Relaxed surfaces of Zr2Tc2C3 (C2/m)

Miller indices refer to the conventional cell with roughly a = 10.8 Å, b = 3.2 Å, c = 5.5 Å, beta = 107.5°. A slab's termination, or an adsorbate's site, needn't be the most stable one. Unless it was free, the lattice is the bulk crystal's, which may come from another functional.

A (001) slab (9 C, 6 Tc and 6 Zr atoms), relaxed in PBEsol:
21
Lattice="3.1264 0 0 1.5632 5.479 0 0 0 28.623" pbc="T T F"
Tc 3.126 2.952 7.633
C 1.563 4.171 7.776
Zr 1.563 0.286 8.377
C 3.126 1.869 9.182
Zr 1.563 3.426 10.091
C 3.126 5.024 10.516
Tc 3.126 0.852 10.909
Tc 3.126 4.879 12.604
C 3.126 0.683 13.017
Zr 1.563 2.286 13.453
C 3.126 3.827 14.311
Zr 1.563 5.367 15.17
C 1.563 1.492 15.606
Tc 3.126 2.775 16.019
Tc 1.563 1.322 17.713
C 3.126 2.629 18.107
Zr 1.563 4.228 18.532
C 1.563 0.306 19.441
Zr 3.126 1.889 20.246
C 1.563 3.482 20.847
Tc 3.126 4.702 20.99
